Relaxed surfaces of LiKBa2Th4CO3F12 (Cmmm)

Miller indices refer to the conventional cell with roughly a = 8.0 Å, b = 8.0 Å, c = 22.4 Å. A slab's termination, or an adsorbate's site, needn't be the most stable one. Unless it was free, the lattice is the bulk crystal's, which may come from another functional.

A (001) slab (4 Ba, 2 C, 24 F, 2 K, 2 Li, 6 O and 8 Th atoms), relaxed in r2SCAN+rVV10:
48
Lattice="5.6532 0 0 0.0139 5.6531 0 0 0 38.1928" pbc="T T F"
K 1.449 1.445 8.169
F 5.663 5.649 9.534
F 2.796 0.026 9.682
F 0.033 2.796 9.682
F 2.835 2.828 9.657
Th 4.282 1.371 11.089
Th 1.381 4.279 11.089
C 0 0 12.4
O 2.831 2.824 12.4
O 5.658 2.827 12.403
O 2.84 5.651 12.403
Th 1.378 1.375 13.714
Th 4.288 4.277 13.712
F 2.827 0 15.113
F 0.007 2.827 15.113
F 2.834 2.827 15.12
F 0 0 15.222
F 1.427 1.424 17.13
Ba 4.236 1.42 17.137
Ba 1.431 4.233 17.137
F 4.239 4.229 17.131
F 0 0 19.096
F 2.827 0 19.096
Li 1.415 1.411 19.096
F 0.007 2.827 19.096
F 2.834 2.827 19.096
Li 4.252 4.242 19.096
F 1.428 1.424 21.062
Ba 4.236 1.42 21.056
Ba 1.431 4.233 21.056
F 4.24 4.229 21.063
F 0 0 22.971
F 2.827 0 23.08
F 0.007 2.827 23.08
F 2.833 2.827 23.073
Th 1.379 1.376 24.481
Th 4.289 4.278 24.479
C 0 0 25.793
O 2.827 0.002 25.79
O 0.009 2.827 25.79
O 2.836 2.829 25.792
Th 4.286 1.374 27.104
Th 1.385 4.283 27.104
F 2.832 2.825 28.536
F 5.634 2.857 28.51
F 2.871 5.627 28.51
F 0.004 0.004 28.659
K 4.218 4.208 30.024

A (001) slab (4 Ba, 2 C, 24 F, 2 K, 2 Li, 6 O and 8 Th atoms), relaxed in r2SCAN+rVV10 with the first 26 atoms held:
48
Lattice="5.6532 0 0 0.0139 5.6531 0 0 0 38.0907" pbc="T T F"
F 2.827 0 13.347
F 0.007 2.827 13.347
F 2.834 2.827 13.36
F 0 0 13.467
K 1.441 1.438 15.121
K 4.226 4.216 15.121
F 0 0 16.776
F 2.827 0 16.896
F 0.007 2.827 16.896
F 2.834 2.827 16.883
Th 4.284 1.372 18.311
Th 1.383 4.281 18.311
C 0 0 19.625
O 2.827 0 19.622
O 0.007 2.827 19.622
O 2.834 2.827 19.624
Th 1.379 1.376 20.935
Th 4.288 4.277 20.935
F 2.827 0 22.334
F 0.007 2.827 22.334
F 2.834 2.827 22.343
F 0 0 22.445
F 1.427 1.424 24.352
Ba 4.236 1.42 24.359
Ba 1.431 4.233 24.359
F 4.24 4.229 24.352
F 2.827 0 8.024
F 0.007 2.827 8.024
F 2.834 2.827 7.987
Th 1.457 1.454 9.311
Th 4.21 4.2 9.311
C 0 0 10.483
O 2.827 0 10.689
O 0.007 2.827 10.689
O 2.834 2.827 10.661
Th 4.304 1.352 11.928
Th 1.363 4.301 11.928
F 2.834 2.827 26.191
Li 1.472 1.469 26.331
Li 4.195 4.184 26.331
F 0 0 26.398
F 2.827 0 26.353
F 0.007 2.827 26.353
Ba 4.3 1.356 28.292
F 1.625 1.621 28.321
F 4.042 4.032 28.321
Ba 1.367 4.297 28.292
F 0 0 29.848

A (001) slab (8 Ba, 4 C, 48 F, 4 K, 4 Li, 12 O and 16 Th atoms), relaxed in r2SCAN+rVV10 with the first 54 atoms held:
96
Lattice="5.6532 0 0 0.0139 5.6531 0 0 0 60.5856" pbc="T T F"
F 0 0 19.096
F 2.827 0 19.096
Li 1.416 1.412 19.096
F 0.007 2.827 19.096
F 2.834 2.827 19.096
Li 4.251 4.241 19.096
F 1.427 1.424 21.062
Ba 4.236 1.42 21.056
Ba 1.431 4.233 21.056
F 4.24 4.229 21.062
F 0 0 22.969
F 2.827 0 23.081
F 0.007 2.827 23.081
F 2.834 2.827 23.071
Th 1.379 1.376 24.479
Th 4.288 4.277 24.479
C 0 0 25.79
O 2.827 0 25.792
O 0.007 2.827 25.792
O 2.834 2.827 25.79
Th 4.284 1.372 27.103
Th 1.383 4.281 27.103
F 2.827 0 28.518
F 0.007 2.827 28.518
F 2.834 2.827 28.531
F 0 0 28.638
K 1.441 1.438 30.293
K 4.226 4.216 30.293
F 0 0 31.947
F 2.827 0 32.067
F 0.007 2.827 32.067
F 2.834 2.827 32.054
Th 4.284 1.372 33.483
Th 1.383 4.281 33.483
C 0 0 34.796
O 2.827 0 34.793
O 0.007 2.827 34.793
O 2.834 2.827 34.795
Th 1.379 1.376 36.107
Th 4.288 4.277 36.107
F 2.827 0 37.505
F 0.007 2.827 37.505
F 2.834 2.827 37.514
F 0 0 37.616
F 1.427 1.424 39.523
Ba 4.236 1.42 39.53
Ba 1.431 4.233 39.53
F 4.24 4.229 39.523
F 0 0 41.489
F 2.827 0 41.489
Li 1.416 1.412 41.489
F 0.007 2.827 41.489
F 2.834 2.827 41.489
Li 4.251 4.241 41.489
K 1.449 1.445 8.169
F 5.663 5.649 9.534
F 2.796 0.026 9.682
F 0.033 2.796 9.682
F 2.835 2.828 9.657
Th 4.282 1.371 11.089
Th 1.381 4.279 11.089
C 0 0 12.4
O 2.831 2.824 12.4
O 5.658 2.827 12.403
O 2.84 5.651 12.403
Th 1.378 1.375 13.714
Th 4.288 4.277 13.712
F 2.827 0 15.113
F 0.007 2.827 15.113
F 2.834 2.827 15.12
F 0 0 15.222
F 1.427 1.424 17.13
Ba 4.236 1.42 17.137
Ba 1.431 4.233 17.137
F 4.239 4.229 17.131
Ba 4.236 1.42 43.448
Ba 1.431 4.233 43.448
F 1.428 1.424 43.455
F 4.24 4.229 43.456
F 0 0 45.364
F 2.827 0 45.473
F 0.007 2.827 45.473
F 2.833 2.827 45.466
Th 1.379 1.376 46.874
Th 4.289 4.278 46.872
C 0 0 48.186
O 2.827 0.002 48.183
O 0.009 2.827 48.183
O 2.836 2.829 48.185
Th 4.286 1.374 49.497
Th 1.385 4.283 49.497
F 2.832 2.825 50.929
F 5.634 2.857 50.903
F 2.871 5.627 50.903
F 0.004 0.004 51.052
K 4.218 4.208 52.416
